Relaxed crystal structures

Er2O2(CN2) (P-3m1), relaxed in r2SCAN:
{"group": "P-3m1", "cell": {"a": 3.655, "c": 8.113}, "sites": [["Er", "2d", "1/3", "2/3", 0.3238], ["C", "1a", 0, 0, 0], ["O", "2d", "1/3", "2/3", 0.6025], ["N", "2c", 0, 0, 0.1511]]}

Th(CN2)2 (P4/mcc), relaxed in r2SCAN:
{"group": "P4/mcc", "cell": {"a": 6.04, "c": 6.747}, "sites": [["Th", "2a", 0, 0, 0.25], ["C", "4e", 0.5, 0, 0], ["N", "8m", 0.3076, 0.0619, 0]]}

ThO(CN2) (P21/m), relaxed in r2SCAN:
{"group": "P2_1/m", "cell": {"a": 7.35, "b": 3.721, "c": 5.519, "beta": 107.54}, "sites": [["Th", "2e", 0.2207, 0.25, 0.9998], ["O", "2e", 0.0381, 0.75, 0.8436], ["N", "2e", 0.401, 0.75, 0.797], ["C", "2e", 0.3526, 0.75, 0.5631], ["N", "2e", 0.3063, 0.75, 0.3324]]}

ThO(CN2) (P21/m), relaxed in r2SCAN:
{"group": "P2_1/m", "cell": {"a": 6.448, "b": 3.778, "c": 5.438, "beta": 100.06}, "sites": [["Th", "2e", 0.1926, 0.25, 0.8402], ["O", "2e", 0.98, 0.75, 0.8225], ["N", "2e", 0.608, 0.25, 0.8638], ["C", "2e", 0.6587, 0.25, 0.6549], ["N", "2e", 0.715, 0.25, 0.4539]]}

ThO(CN2) (C2/m), relaxed in r2SCAN:
{"group": "C2/m", "cell": {"a": 15.427, "b": 3.737, "c": 6.618, "beta": 128.34}, "sites": [["Th", "4i", 0.3074, 0, 0.8624], ["O", "4i", 0.2158, 0.5, 0.8222], ["N", "4i", 0.3463, 0.5, 0.621], ["C", "4i", 0.4461, 0.5, 0.7229], ["N", "4i", 0.5449, 0.5, 0.8352]]}

ThO(CN2) (C2/m), relaxed in r2SCAN:
{"group": "C2/m", "cell": {"a": 9.558, "b": 3.852, "c": 7.229, "beta": 99.4}, "sites": [["Th", "4i", 0.2536, 0.5, 0.2216], ["O", "4i", 0.178, 0.5, 0.9081], ["C", "2a", 0, 0, 0], ["C", "2d", 0, 0.5, 0.5], ["N", "4i", 0.0477, 0, 0.1687], ["N", "4i", 0.13, 0.5, 0.5203]]}
